Relaxed crystal structures

LiBr (P63/mmc), relaxed in r2SCAN+rVV10:
{"group": "P6_3/mmc", "cell": {"a": 3.812, "c": 6.376}, "sites": [["Li", "2a", 0, 0, 0], ["Br", "2c", "1/3", "2/3", 0.25]]}
